Relaxed surfaces of HfO2 (Pbca)

Miller indices refer to the conventional cell with roughly a = 10.1 Å, b = 5.2 Å, c = 5.3 Å. A slab's termination, or an adsorbate's site, needn't be the most stable one. Unless it was free, the lattice is the bulk crystal's, which may come from another functional.

A (311) slab (40 Hf and 80 O atoms), relaxed in r2SCAN:
120
Lattice="7.393 0 0 3.4179 15.0259 0 0 0 27.4109" pbc="T T F"
O 3.154 0.468 7.175
O 5.047 2.875 7.593
O 1.485 3.116 7.855
O 6.119 7.056 7.852
O 3.545 5.81 7.963
Hf 1.682 1.137 8.218
Hf 4.834 0.79 8.307
O 7.927 9.303 8.384
Hf 3.414 3.948 8.463
O 8.707 13.903 8.458
O 6.931 1.33 8.56
O 4.189 9.488 8.646
Hf 6.775 3.494 8.673
Hf 4.435 7.41 8.841
O 5.494 12.21 8.806
Hf 7.645 7.363 9.072
Hf 6.163 10.402 9.197
O 7.629 5.258 9.268
O 3.229 1.774 9.361
Hf 9.596 10.052 9.417
O 2.376 7.845 9.547
O 7.936 11.354 9.739
O 5.1 4.075 9.759
O 3 11.919 9.929
O 4.838 15.018 9.938
O 6.135 8.316 10.059
O 2.59 4.325 10.289
Hf 8.712 13.133 10.275
O 5.135 0.485 10.417
O 7.471 2.962 10.509
Hf 4.772 12.853 10.518
O 4.368 6.587 10.811
Hf 7.095 0.969 10.997
O 5.454 10.906 11.01
O 7.994 6.897 11.225
O 6.744 13.655 11.186
Hf 3.14 0.786 11.252
Hf 8.245 4.769 11.273
O 9.329 9.603 11.332
O 10.396 13.933 11.513
Hf 4.253 4.514 11.56
Hf 2.633 7.629 11.686
O 3.881 2.56 11.975
Hf 6.022 7.416 11.993
O 6.251 5.182 12.096
O 1.404 1.197 12.226
O 4.329 8.634 12.288
O 2.564 5.585 12.445
O 8.6 12.229 12.445
O 6.823 9.175 12.673
O 6.332 1.611 12.764
O 4.935 12.6 12.792
Hf 5.128 10.402 12.983
O 3.896 0.258 13.115
Hf 8.522 10.196 13.171
O 8.179 3.843 13.277
Hf 6.949 13.267 13.359
O 9.246 8.224 13.483
Hf 10.341 13.054 13.517
O 3.127 10.872 13.651
O 4.452 4.215 13.76
Hf 4.631 2.034 13.893
O 5.726 6.863 13.928
Hf 0.63 1.821 14.052
O 6.793 11.244 14.133
Hf 6.449 4.891 14.24
O 3.682 14.83 14.296
Hf 2.45 4.686 14.428
O 2.643 2.487 14.619
O 8.64 13.477 14.647
O 8.149 5.912 14.738
O 6.372 2.859 14.966
O 5.015 9.502 14.966
O 3.249 6.454 15.123
O 6.175 13.891 15.185
O 8.721 9.906 15.314
Hf 8.95 7.672 15.418
O 3.698 12.528 15.435
Hf 4.945 7.458 15.725
O 4.575 1.155 15.898
Hf 3.326 10.574 15.851
O 5.643 5.484 16.079
Hf 6.726 10.319 16.138
O 0.835 1.432 16.224
O 6.978 8.19 16.186
Hf 4.439 14.302 16.159
O 2.125 4.182 16.401
Hf 7.877 14.119 16.414
O 3.211 8.501 16.6
Hf 2.807 2.235 16.893
O 7.501 12.126 16.902
O 9.836 14.602 16.994
Hf 6.259 1.955 17.136
O 4.989 10.763 17.122
O 8.836 6.772 17.352
O 2.74 0.07 17.473
O 4.579 3.169 17.481
O 7.035 3.733 17.672
O 9.872 11.012 17.652
O 5.203 7.243 17.864
Hf 5.376 5.036 17.994
O 4.35 13.314 18.049
O 7.342 9.83 18.143
Hf 1.416 4.686 18.214
Hf 7.327 7.725 18.339
O 2.084 2.877 18.605
Hf 3.144 7.678 18.57
Hf 8.197 11.594 18.738
O 3.39 5.599 18.765
Hf 4.164 11.139 18.948
O 8.041 13.758 18.851
O 6.265 1.185 18.953
O 7.044 5.784 19.027
Hf 10.138 14.298 19.104
Hf 5.897 13.95 19.193
O 4.033 9.278 19.448
O 8.853 8.032 19.559
O 6.094 11.971 19.556
O 9.924 12.213 19.817
O 4.425 14.62 20.236

A (302) slab (40 Hf and 80 O atoms), relaxed in r2SCAN:
120
Lattice="5.1615 0 0 0 25.7613 0 0 0 25.1153" pbc="T T F"
O 3.175 10.41 7.373
O 4.567 23.291 7.373
O 4.288 4.052 7.71
O 3.454 16.933 7.71
O 3.973 7.352 8.11
O 3.769 20.232 8.11
Hf 2.989 5.5 8.152
Hf 4.754 18.381 8.152
O 3.953 1.098 8.406
O 1.469 7.141 8.398
Hf 2.759 12.095 8.378
O 3.789 13.979 8.406
O 1.112 20.022 8.398
Hf 4.983 24.976 8.378
O 1.238 0.828 8.635
Hf 2.606 8.902 8.595
O 1.343 13.709 8.635
Hf 5.136 21.782 8.595
Hf 0.07 2.678 8.858
O 1.666 4.141 8.894
Hf 2.511 15.559 8.858
O 0.915 17.021 8.894
O 1.498 10.71 9.154
O 1.083 23.591 9.154
O 4.155 11.831 9.724
O 3.588 24.712 9.724
Hf 5.14 7.173 9.868
Hf 2.602 20.053 9.868
O 3.637 5.602 9.973
O 4.105 18.483 9.973
Hf 2.733 0.889 10.085
O 3.977 9.042 10.094
Hf 5.01 13.77 10.085
O 3.766 21.923 10.094
O 3.861 2.792 10.407
O 3.881 15.672 10.407
O 1.406 8.63 10.546
O 1.175 21.51 10.546
Hf 0.261 10.519 10.75
Hf 2.32 23.4 10.75
O 1.273 2.431 10.761
O 1.307 15.312 10.761
Hf 2.345 4.257 10.958
O 0.997 5.777 11.002
Hf 0.235 17.137 10.958
O 1.584 18.658 11.002
O 1.009 12.404 11.21
O 1.571 25.285 11.21
O 4.177 0.651 11.728
O 3.565 13.532 11.728
O 4.339 7.349 11.931
O 3.403 20.23 11.931
Hf 2.836 8.701 12.141
Hf 4.907 21.582 12.141
O 3.867 10.621 12.267
O 3.875 23.502 12.267
Hf 4.952 2.455 12.364
Hf 2.791 15.336 12.364
O 3.871 4.409 12.502
O 3.871 17.29 12.502
O 1.291 10.271 12.613
O 1.29 23.152 12.613
O 1.286 4.06 12.849
Hf 2.371 12.226 12.751
O 1.295 16.94 12.849
Hf 0.21 25.107 12.751
Hf 0.255 5.98 12.974
Hf 2.326 18.86 12.974
O 1.759 7.331 13.184
O 0.822 20.212 13.184
O 0.984 1.149 13.388
O 1.596 14.03 13.388
O 3.59 2.277 13.905
O 4.152 15.157 13.905
O 3.578 8.903 14.113
O 4.164 21.784 14.113
Hf 4.926 10.424 14.157
Hf 2.816 23.305 14.157
Hf 2.842 4.162 14.366
O 3.854 12.249 14.355
Hf 4.901 17.042 14.366
O 3.888 25.13 14.355
O 3.987 6.051 14.569
O 3.755 18.932 14.569
O 1.281 11.889 14.709
O 1.3 24.77 14.709
Hf 2.429 0.911 15.03
O 1.396 5.638 15.021
Hf 0.152 13.791 15.03
O 1.185 18.519 15.021
O 1.057 9.078 15.143
O 1.524 21.959 15.143
Hf 2.559 7.508 15.247
Hf 0.022 20.389 15.247
O 1.574 2.85 15.391
O 1.007 15.73 15.391
O 4.078 3.971 15.961
O 3.664 16.851 15.961
O 4.246 10.54 16.221
O 3.496 23.421 16.221
Hf 2.651 12.003 16.258
Hf 5.092 24.883 16.258
O 3.923 0.972 16.481
Hf 0.025 5.779 16.52
O 3.819 13.853 16.481
Hf 2.556 18.66 16.52
O 1.208 0.702 16.709
Hf 0.178 2.586 16.738
O 4.05 7.54 16.717
O 1.373 13.582 16.709
Hf 2.402 15.466 16.738
O 3.693 20.42 16.717
O 1.392 7.329 17.005
Hf 0.408 9.181 16.963
O 1.189 20.21 17.005
Hf 2.173 22.061 16.963
O 1.708 10.629 17.406
O 0.873 23.509 17.406
O 0.594 4.271 17.743
O 1.987 17.151 17.743

A (210) slab (24 Hf and 48 O atoms), relaxed in r2SCAN:
72
Lattice="5.2929 0 0 0 14.4722 0 0 0 24.4422" pbc="T T F"
O 0.527 2.438 7.562
O 3.039 2.413 7.626
O 4.9 9.649 7.626
O 2.12 9.674 7.562
O 4.639 6.672 7.719
O 3.3 13.908 7.719
O 1.942 6.134 7.9
O 0.705 13.37 7.9
Hf 1.827 4.065 7.954
Hf 0.819 11.301 7.954
Hf 1.86 0.743 8.077
Hf 0.787 7.98 8.077
O 3.462 4.376 9.095
O 4.478 11.612 9.095
Hf 4.481 2.574 9.168
Hf 3.458 9.81 9.168
Hf 3.534 6.412 9.33
Hf 4.405 13.648 9.33
O 0.796 3.947 9.576
O 1.85 11.183 9.576
O 0.473 0.84 9.676
O 3.111 0.951 9.741
O 2.173 8.076 9.676
O 4.828 8.187 9.741
O 2.153 5.926 11.142
O 4.811 5.961 11.106
O 0.494 13.162 11.142
O 3.128 13.197 11.106
O 4.487 2.955 11.26
O 3.452 10.191 11.26
Hf 1.809 0.44 11.435
Hf 0.837 7.676 11.435
Hf 0.802 4.265 11.631
Hf 1.844 11.501 11.631
O 1.82 2.477 11.77
O 0.827 9.713 11.77
O 3.473 0.696 12.673
O 4.466 7.932 12.673
Hf 3.449 6.143 12.812
Hf 4.491 13.379 12.812
Hf 3.483 2.732 13.008
Hf 4.456 9.968 13.008
O 0.806 0.217 13.182
O 1.84 7.453 13.182
O 2.164 4.447 13.336
O 4.799 4.483 13.3
O 0.482 11.683 13.336
O 3.14 11.719 13.3
O 2.181 2.221 14.702
O 0.465 9.457 14.702
O 4.819 2.332 14.766
O 3.12 9.569 14.766
O 3.443 6.462 14.866
O 4.496 13.698 14.866
Hf 0.888 3.997 15.112
Hf 1.759 11.233 15.112
Hf 0.812 0.598 15.275
O 0.815 6.032 15.347
Hf 1.835 7.834 15.275
O 1.831 13.269 15.347
Hf 3.433 2.429 16.365
Hf 4.506 9.665 16.365
O 4.588 4.275 16.542
Hf 4.474 6.344 16.488
O 3.351 11.511 16.542
Hf 3.466 13.58 16.488
O 1.993 3.737 16.724
O 0.654 10.973 16.724
O 2.254 0.759 16.817
O 0.393 7.995 16.817
O 4.766 0.734 16.881
O 3.173 7.97 16.881
